Relaxed structures: NbPt8

In NbPt8, every Nb atom was replaced by Zr or Hf. Each began in the structure of NbPt8, and the atoms and the lattice relaxed within its symmetry.

NbPt8 (I4/mmm), relaxed in PBEsol (VASP):
{"group": "I4/mmm", "cell": {"a": 8.348, "c": 3.911}, "sites": [["Nb", "2a", 0, 0, 0], ["Pt", "8h", 0.1627, 0.1627, 0.5], ["Pt", "8i", 0, 0.3302, 0]]}
